Relaxed structures: Ra2LaMoO6

In Ra2LaMoO6, one O atom in 18 was replaced by N, F or S. All runs used one cell of 30 atoms, in which the atoms and the lattice relaxed.

Ra2LaMoO6 (I4/mmm), relaxed in r2SCAN:
{"group": "I4/mmm", "cell": {"a": 6.147, "c": 8.692}, "sites": [["La", "2a", 0, 0, 0], ["Mo", "2b", 0, 0, 0.5], ["O", "4e", 0, 0, 0.2734], ["O", "8h", 0.2266, 0.2266, 0.5], ["Ra", "4d", 0, 0.5, 0.25]]}

Ra2LaMoO6 (I4/mmm), relaxed in PBEsol:
{"group": "I4/mmm", "cell": {"a": 6.102, "c": 8.629}, "sites": [["La", "2a", 0, 0, 0], ["Mo", "2b", 0, 0, 0.5], ["O", "4e", 0, 0, 0.273], ["O", "8h", 0.227, 0.227, 0.5], ["Ra", "4d", 0, 0.5, 0.25]]}

N substituting for O in Ra2LaMoO6 (I4/mmm), 1 in 18, relaxed in r2SCAN:
{"group": "Fmm2", "cell": {"a": 8.68, "b": 26.041, "c": 8.768}, "sites": [["La", "4a", 0, 0, 0.661], ["La", "8c", 0, 0.1662, 0.163], ["Mo", "4a", 0, 0, 0.1513], ["Mo", "8c", 0, 0.167, 0.665], ["N", "4a", 0, 0, 0.9507], ["O", "4a", 0, 0, 0.4072], ["O", "8c", 0, 0.0757, 0.1784], ["O", "8c", 0, 0.0922, 0.6667], ["O", "8c", 0, 0.1675, 0.4395], ["O", "8c", 0, 0.1678, 0.8898], ["O", "8c", 0, 0.2423, 0.6646], ["O", "8d", 0.2258, 0, 0.1812], ["O", "16e", 0.2265, 0.1673, 0.6655], ["Ra", "8b", 0.25, 0.25, 0.4143], ["Ra", "16e", 0.243, 0.0825, 0.4107]]}

N substituting for O in Ra2LaMoO6 (I4/mmm), 1 in 18, relaxed in PBEsol:
{"group": "Fmm2", "cell": {"a": 8.614, "b": 25.852, "c": 8.702}, "sites": [["La", "4a", 0, 0, 0.6614], ["La", "8c", 0, 0.1662, 0.1633], ["Mo", "4a", 0, 0, 0.1525], ["Mo", "8c", 0, 0.1671, 0.6652], ["N", "4a", 0, 0, 0.9487], ["O", "4a", 0, 0, 0.4057], ["O", "8c", 0, 0.076, 0.1789], ["O", "8c", 0, 0.092, 0.6661], ["O", "8c", 0, 0.1675, 0.4392], ["O", "8c", 0, 0.1679, 0.8907], ["O", "8c", 0, 0.2426, 0.6645], ["O", "8d", 0.2266, 0, 0.1817], ["O", "16e", 0.227, 0.1673, 0.6655], ["Ra", "8b", 0.25, 0.25, 0.4144], ["Ra", "16e", 0.2435, 0.0823, 0.4103]]}

F substituting for O in Ra2LaMoO6 (I4/mmm), 1 in 18, relaxed in r2SCAN:
{"group": "Fmm2", "cell": {"a": 8.693, "b": 26.084, "c": 8.757}, "sites": [["F", "4a", 0, 0, 0.9355], ["La", "4a", 0, 0, 0.6603], ["La", "8c", 0, 0.1673, 0.1655], ["Mo", "4a", 0, 0, 0.1824], ["Mo", "8c", 0, 0.1666, 0.6666], ["O", "4a", 0, 0, 0.3975], ["O", "8c", 0, 0.075, 0.1632], ["O", "8c", 0, 0.0903, 0.669], ["O", "8c", 0, 0.1652, 0.4389], ["O", "8c", 0, 0.1665, 0.8935], ["O", "8c", 0, 0.2421, 0.6656], ["O", "8d", 0.226, 0, 0.1663], ["O", "16e", 0.2276, 0.1662, 0.6662], ["Ra", "8b", 0.25, 0.25, 0.4159], ["Ra", "16e", 0.2487, 0.0868, 0.4175]]}

F substituting for O in Ra2LaMoO6 (I4/mmm), 1 in 18, relaxed in PBEsol:
{"group": "Fmm2", "cell": {"a": 8.631, "b": 25.9, "c": 8.687}, "sites": [["F", "4a", 0, 0, 0.9363], ["La", "4a", 0, 0, 0.6616], ["La", "8c", 0, 0.1673, 0.1653], ["Mo", "4a", 0, 0, 0.1827], ["Mo", "8c", 0, 0.1665, 0.6666], ["O", "4a", 0, 0, 0.3983], ["O", "8c", 0, 0.0752, 0.1628], ["O", "8c", 0, 0.09, 0.669], ["O", "8c", 0, 0.1651, 0.4383], ["O", "8c", 0, 0.1666, 0.8939], ["O", "8c", 0, 0.2422, 0.6655], ["O", "8d", 0.2265, 0, 0.166], ["O", "16e", 0.2281, 0.1663, 0.666], ["Ra", "8b", 0.25, 0.25, 0.4158], ["Ra", "16e", 0.2483, 0.0871, 0.4176]]}

S substituting for O in Ra2LaMoO6 (I4/mmm), 1 in 18, relaxed in r2SCAN:
{"group": "Fmm2", "cell": {"a": 8.67, "b": 26.049, "c": 9.079}, "sites": [["La", "4a", 0, 0, 0.6509], ["La", "8c", 0, 0.1668, 0.1608], ["Mo", "4a", 0, 0, 0.1956], ["Mo", "8c", 0, 0.1675, 0.6609], ["O", "4a", 0, 0, 0.4076], ["O", "8c", 0, 0.0774, 0.1969], ["O", "8c", 0, 0.0932, 0.6517], ["O", "8c", 0, 0.1659, 0.8854], ["O", "8c", 0, 0.1709, 0.4398], ["O", "8c", 0, 0.2425, 0.6671], ["O", "8d", 0.222, 0, 0.1883], ["O", "16e", 0.2271, 0.1677, 0.6626], ["Ra", "8b", 0.25, 0.25, 0.4101], ["Ra", "16e", 0.2441, 0.0883, 0.4085], ["S", "4a", 0, 0, 0.9396]]}

S substituting for O in Ra2LaMoO6 (I4/mmm), 1 in 18, relaxed in PBEsol:
{"group": "Fmm2", "cell": {"a": 8.606, "b": 25.837, "c": 9.005}, "sites": [["La", "4a", 0, 0, 0.6527], ["La", "8c", 0, 0.1669, 0.1603], ["Mo", "4a", 0, 0, 0.197], ["Mo", "8c", 0, 0.1674, 0.6603], ["O", "4a", 0, 0, 0.4087], ["O", "8c", 0, 0.0771, 0.1978], ["O", "8c", 0, 0.0927, 0.6508], ["O", "8c", 0, 0.1658, 0.8851], ["O", "8c", 0, 0.1709, 0.4382], ["O", "8c", 0, 0.2429, 0.6663], ["O", "8d", 0.2244, 0, 0.1912], ["O", "16e", 0.2278, 0.1677, 0.662], ["Ra", "8b", 0.25, 0.25, 0.4097], ["Ra", "16e", 0.2436, 0.0881, 0.4082], ["S", "4a", 0, 0, 0.9414]]}
